Relaxed structures: F-43m AlAs(111)A on P-3m1 La2O3(0001)

4 cells of AlAs(111)A on 4 of La2O3(0001), with [1-10] along [11-20]; the film is strained by −2.1% and −2.1% in the plane and +1.1% along its normal. The learned potential PET-MAD placed the film on the substrate, for up to three pairs of terminations. DFT then relaxed up to 6 Å on each side of the interface, with the rest of the substrate held and the rest of the film rigid, and the same atoms of each slab alone.

The strained slab of F-43m AlAs(111)A alone (28 Al and 28 As atoms), relaxed in r2SCAN+rVV10:
56
Lattice="7.8482 0 0 -3.9241 6.7967 0 0 0 34.56" pbc="T T F"
Al 1.959 1.305 6.815
As -0.268 2.106 6.839
As 4.186 2.104 6.839
Al 0.151 4.434 6.815
Al 3.765 4.433 6.815
As 1.959 5.962 6.838
As -1.966 5.657 6.91
Al -0.012 2.255 9.309
Al 3.929 2.254 9.309
Al 1.958 5.668 9.309
Al -1.966 5.658 9.418
As 3.932 0.001 10.229
As 7.832 0.001 10.229
As 1.958 3.392 10.211
As 5.882 3.379 10.229
Al 1.955 3.394 12.671
Al 5.879 3.394 12.671
Al -0.007 6.792 12.671
Al 3.917 6.792 12.671
As 1.955 1.128 13.528
As 5.879 1.128 13.528
As -0.007 4.526 13.528
As 3.917 4.526 13.528
Al 1.955 1.128 15.98
Al 5.879 1.128 15.98
Al -0.007 4.527 15.98
Al 3.917 4.527 15.98
As -0.007 2.261 16.837
As 3.917 2.261 16.837
As -1.969 5.659 16.837
As 1.955 5.659 16.837
Al -0.007 2.261 19.289
Al 3.917 2.261 19.289
Al -1.969 5.659 19.289
Al 1.955 5.659 19.289
As 1.955 3.394 20.146
As 5.879 3.394 20.146
As -0.007 6.792 20.146
As 3.917 6.792 20.146
Al 1.955 3.394 22.598
Al 5.879 3.394 22.598
Al -0.007 6.792 22.598
Al 3.917 6.792 22.598
As 1.959 1.131 23.389
As 5.874 1.131 23.391
As 3.917 4.522 23.39
As -0.008 4.527 23.605
Al 2.098 1.222 25.811
Al 5.721 1.224 25.81
Al 3.911 4.36 25.814
Al -0.014 4.544 26.176
As -0.014 2.174 26.723
As -2.068 5.718 26.732
As 2.038 5.721 26.726
As 3.909 2.266 26.978
Al 7.831 0.011 27.754

The interface (28 Al, 28 As, 24 La and 36 O atoms), relaxed in r2SCAN+rVV10:
116
Lattice="7.8482 0 0 -3.9241 6.7967 0 0 0 53.76" pbc="T T F"
O -0.001 2.262 6.669
O 3.923 2.262 6.669
O -1.963 5.66 6.669
O 1.961 5.66 6.669
La 1.959 1.127 7.297
La 5.883 1.127 7.297
La -0.003 4.525 7.297
La 3.921 4.525 7.297
O 0.003 0.007 8.832
O 3.927 0.007 8.832
O -1.959 3.405 8.832
O 1.965 3.405 8.832
La -0.003 2.263 10.326
La 3.921 2.263 10.326
La -1.965 5.662 10.326
La 1.959 5.662 10.326
O 1.964 1.134 11
O 5.888 1.134 11
O 0.002 4.532 11
O 3.926 4.532 11
O 0 2.266 12.765
O 3.924 2.266 12.765
O -1.962 5.664 12.765
O 1.962 5.664 12.765
La 1.962 1.133 13.424
La 5.886 1.133 13.424
La 0 4.531 13.424
La 3.924 4.531 13.424
O 0 0 14.914
O 3.924 0 14.914
O -1.962 3.398 14.914
O 1.962 3.398 14.914
La 0 2.266 16.405
La 3.924 2.266 16.405
La -1.962 5.664 16.405
La 1.962 5.664 16.405
O 1.962 1.133 17.063
O 5.886 1.133 17.063
O 0 4.531 17.063
O 3.924 4.531 17.063
O -1.969 5.697 18.771
O 1.992 5.697 18.77
O 0.013 2.204 19.084
O 3.936 2.275 19.186
La 0.013 4.596 19.544
La 3.935 4.64 19.513
La 1.977 1.038 19.621
La 5.893 1.04 19.612
O 0.025 6.479 20.991
O 3.964 6.29 21.182
O -1.761 3.988 21.292
O 1.828 3.985 21.274
O 1.925 1.391 22.086
O 5.997 1.387 22.06
La 3.965 2.684 22.237
La 0.034 2.593 22.496
La -1.865 5.904 22.64
La 1.954 5.897 22.628
O 3.98 4.578 23.822
O 0.07 4.404 23.99
As 3.995 0.862 24.325
Al 3.995 4.415 25.599
Al 0.078 4.373 25.761
Al 2.32 0.979 26.107
Al 5.693 0.981 26.097
As -3.841 6.724 26.486
As 2.079 3.318 26.692
As 5.923 3.321 26.685
As 0.087 6.409 27.158
Al -3.831 6.705 29.116
Al -1.863 3.311 29.176
Al 2.05 3.312 29.179
Al 0.094 6.674 29.461
As 0.094 2.164 30.086
As 4.018 2.164 30.086
As -1.868 5.563 30.086
As 2.056 5.563 30.086
Al 0.094 2.164 32.538
Al 4.018 2.164 32.538
Al -1.869 5.563 32.538
Al 2.056 5.563 32.538
As 2.056 1.032 33.395
As 5.98 1.032 33.395
As 0.094 4.43 33.395
As 4.018 4.43 33.395
Al 2.056 1.032 35.847
Al 5.98 1.032 35.847
Al 0.094 4.43 35.847
Al 4.018 4.43 35.847
As -1.868 3.297 36.704
As 2.056 3.297 36.704
As -3.831 6.695 36.704
As 0.094 6.695 36.704
Al -1.869 3.297 39.156
Al 2.056 3.297 39.156
Al -3.831 6.696 39.156
Al 0.093 6.696 39.156
As 0.094 2.164 40.013
As 4.018 2.164 40.013
As -1.868 5.563 40.013
As 2.056 5.563 40.013
Al 0.083 2.177 42.473
Al 4.008 2.161 42.469
Al -1.863 5.554 42.473
Al 2.028 5.551 42.472
As 2.029 1.02 43.331
As 5.987 1.017 43.331
As 0.081 4.425 43.304
As 4.007 4.449 43.33
Al 2.451 1.265 45.744
Al 5.551 1.261 45.738
Al 4 3.95 45.741
Al 0.074 4.424 45.763
As -1.832 3.32 46.853
As 1.984 3.323 46.852
As 0.077 6.626 46.854

The strained slab of F-43m AlAs(111)A alone (28 Al and 28 As atoms), relaxed in r2SCAN+rVV10:
56
Lattice="7.8482 0 0 -3.9241 6.7967 0 0 0 35.84" pbc="T T F"
As 4.147 2.455 6.529
Al 2.419 1.458 8.134
Al 5.876 1.458 8.134
Al 4.148 4.45 8.133
As 0.223 0.189 8.654
Al 0.224 4.722 9.078
As 4.148 0.235 9.337
As -1.776 3.567 9.336
As 2.224 3.567 9.337
Al 0.224 0.189 11.438
Al 4.148 0.18 11.747
Al -1.73 3.591 11.746
Al 2.178 3.591 11.747
As 0.224 2.454 12.531
As 4.148 2.454 12.531
As -1.738 5.852 12.531
As 2.186 5.852 12.531
Al 0.224 2.454 14.983
Al 4.148 2.454 14.983
Al -1.738 5.853 14.983
Al 2.186 5.853 14.983
As 2.186 1.321 15.84
As 6.11 1.321 15.84
As 0.224 4.72 15.84
As 4.148 4.72 15.84
Al 2.186 1.321 18.292
Al 6.11 1.321 18.292
Al 0.224 4.72 18.292
Al 4.148 4.72 18.292
As 0.224 0.188 19.149
As 4.148 0.188 19.149
As -1.738 3.587 19.149
As 2.186 3.587 19.149
Al 0.224 0.189 21.601
Al 4.148 0.189 21.601
Al -1.738 3.587 21.601
Al 2.186 3.587 21.601
As 0.224 2.454 22.458
As 4.148 2.454 22.458
As -1.738 5.852 22.458
As 2.186 5.852 22.458
Al 0.213 2.466 24.918
Al 4.138 2.45 24.914
Al -1.733 5.843 24.918
Al 2.159 5.84 24.917
As 0.211 4.715 25.749
As 2.16 1.31 25.776
As 6.117 1.307 25.776
As 4.138 4.738 25.775
Al 2.581 1.555 28.189
Al 5.682 1.551 28.183
Al 4.13 4.239 28.186
Al 0.204 4.714 28.208
As 4.131 0.119 29.299
As -1.702 3.61 29.298
As 2.115 3.612 29.297
